Relaxed surfaces of CdOF3Na3 (P4/mmm)

Miller indices refer to the conventional cell with roughly a = 3.2 Å, c = 9.5 Å. A slab's termination, or an adsorbate's site, needn't be the most stable one. Unless it was free, the lattice is the bulk crystal's, which may come from another functional.

A (001) slab (2 Cd, 6 F, 6 Na and 2 O atoms), relaxed in r2SCAN with the first 8 atoms held:
16
Lattice="3.2327 0 0 0 3.2327 0 0 0 31.5218" pbc="T T F"
Cd 0 0 12.157
O 1.616 1.616 12.157
F 0 0 14.617
Na 1.616 1.616 14.576
Na 0 0 16.905
F 1.616 1.616 16.905
F 0 0 19.192
Na 1.616 1.616 19.233
Na 0 0 7.418
F 1.616 1.616 7.411
F 0 0 9.697
Na 1.616 1.616 9.738
O 1.616 1.616 21.648
Cd 0 0 21.654
Na 1.616 1.616 24.04
F 0 0 24.109

A (110) slab (5 Cd, 15 F, 15 Na and 5 O atoms), relaxed in r2SCAN:
40
Lattice="4.5717 0 0 0 9.4946 0 0 0 23.9634" pbc="T T F"
F 0 2.4 7.364
Na 2.286 2.388 7.362
Na 0 4.747 7.388
F 2.286 4.747 7.364
F 0 7.095 7.364
Na 2.286 7.106 7.362
Cd 0 0 7.49
O 2.286 0 7.452
O 0 0 9.73
Cd 2.286 0 9.709
Na 0 2.425 9.688
F 2.286 2.474 9.677
F 0 4.747 9.666
Na 2.286 4.747 9.67
F 2.286 7.02 9.677
Na 0 7.069 9.688
Cd 0 0 11.982
O 2.286 0 11.982
Na 2.286 2.424 11.982
F 0 2.471 11.982
Na 0 4.747 11.982
F 2.286 4.747 11.982
F 0 7.024 11.982
Na 2.286 7.07 11.982
O 0 0 14.233
Cd 2.286 0 14.254
Na 0 2.425 14.276
F 2.286 2.474 14.286
F 0 4.747 14.297
Na 2.286 4.747 14.293
F 2.286 7.02 14.286
Na 0 7.069 14.276
Cd 0 0 16.474
O 2.286 0 16.511
F 0 2.4 16.599
Na 2.286 2.388 16.601
Na 0 4.747 16.575
F 2.286 4.747 16.6
F 0 7.095 16.599
Na 2.286 7.106 16.601

A (001) slab (2 Cd, 6 F, 6 Na and 2 O atoms), relaxed in r2SCAN with the first 8 atoms held:
16
Lattice="3.2327 0 0 0 3.2327 0 0 0 31.3906" pbc="T T F"
F 0 0 12.026
Na 1.616 1.616 12.068
Cd 0 0 14.486
O 1.616 1.616 14.486
F 0 0 16.946
Na 1.616 1.616 16.905
Na 0 0 19.233
F 1.616 1.616 19.233
F 0 0 7.433
Na 1.616 1.616 7.452
Na 0 0 9.732
F 1.616 1.616 9.744
F 0 0 21.527
Na 1.616 1.616 21.557
O 1.616 1.616 23.948
Cd 0 0 23.988

A (111) slab (10 Cd, 30 F, 30 Na and 10 O atoms), relaxed in r2SCAN:
80
Lattice="4.5717 0 0 0 19.5318 0 0 0 25.9318" pbc="T T F"
Na 0 4.925 7.343
F 2.286 4.927 7.328
F 0 7.072 7.911
Na 2.286 7.081 7.915
Na 0 16.932 7.904
F 2.286 16.898 7.874
Cd 0 9.299 8.63
O 2.286 9.308 8.593
O 0 19.086 8.608
Cd 2.286 19.066 8.633
Na 0 1.803 9.091
F 2.286 1.822 9.083
F 0 11.598 9.09
Na 2.286 11.587 9.089
F 0 4.083 9.452
Na 2.286 4.094 9.453
Na 0 13.774 9.688
F 2.286 13.782 9.657
F 0 16.015 10.011
F 2.286 6.32 10.114
Na 0 6.378 10.139
Na 2.286 16.066 10.05
O 0 8.71 10.793
Cd 2.286 8.717 10.771
Cd 0 18.474 10.772
O 2.286 18.45 10.791
F 0 1.347 11.346
Na 2.286 1.3 11.342
Na 0 11.056 11.366
F 2.286 11.106 11.367
Na 0 3.565 11.776
F 2.286 3.563 11.767
F 0 13.3 11.9
Na 2.286 13.303 11.9
F 0 5.761 12.331
Na 2.286 5.81 12.344
F 2.286 15.528 12.341
Na 0 15.579 12.349
Cd 0 8.161 12.966
O 2.286 8.161 12.966
O 0 17.927 12.966
Cd 2.286 17.927 12.966
Na 0 0.743 13.583
F 2.286 0.794 13.59
Na 2.286 10.511 13.587
F 0 10.561 13.6
F 0 3.021 14.031
Na 2.286 3.019 14.032
Na 0 12.757 14.156
F 2.286 12.758 14.165
F 2.286 5.215 14.565
Na 0 5.266 14.565
F 0 14.975 14.586
Na 2.286 15.021 14.59
O 0 7.612 15.138
O 2.286 17.403 15.14
Cd 2.286 7.604 15.161
Cd 0 17.379 15.159
Na 0 9.944 15.793
F 2.286 10.001 15.818
F 0 0.306 15.92
Na 2.286 0.256 15.882
Na 0 2.548 16.244
F 2.286 2.539 16.275
F 0 12.238 16.48
Na 2.286 12.227 16.478
F 0 4.724 16.842
Na 2.286 4.735 16.843
Na 0 14.519 16.84
F 2.286 14.5 16.849
Cd 0 7.022 17.302
O 2.286 7.013 17.338
O 0 16.768 17.324
Cd 2.286 16.787 17.298
F 0 9.249 18.021
Na 2.286 9.24 18.017
Na 0 18.921 18.028
F 2.286 18.956 18.058
Na 0 11.397 18.589
F 2.286 11.395 18.604

A (112) slab (5 Cd, 15 F, 15 Na and 5 O atoms), relaxed in r2SCAN:
40
Lattice="4.5717 0 0 0 10.5379 0 0 0 25.1926" pbc="T T F"
F 0 6.708 7.377
Na 2.286 6.736 7.418
Na 2.286 3.347 8.481
F 0 3.363 8.463
Cd 0 8.632 8.621
O 2.286 8.658 8.6
Na 0 5.439 9.346
F 2.286 5.407 9.298
F 0 0.187 9.6
Na 2.286 0.164 9.606
Na 0 2.289 10.444
F 2.286 2.274 10.446
O 0 7.562 10.595
Cd 2.286 7.588 10.579
F 0 4.367 11.437
Na 2.286 4.425 11.457
Na 0 9.739 11.685
F 2.286 9.784 11.702
F 0 1.302 12.596
Na 2.286 1.302 12.596
Cd 0 6.571 12.596
O 2.286 6.571 12.596
Na 0 3.404 13.508
F 2.286 3.358 13.491
Na 2.286 8.718 13.736
F 0 8.775 13.756
O 0 5.58 14.598
Cd 2.286 5.555 14.613
Na 0 0.315 14.749
F 2.286 0.33 14.746
F 0 2.418 15.593
Na 2.286 2.441 15.587
Na 0 7.704 15.847
F 2.286 7.735 15.894
Cd 0 4.511 16.571
O 2.286 4.484 16.593
F 0 9.779 16.729
Na 2.286 9.796 16.712
F 0 6.434 17.815
Na 2.286 6.406 17.774
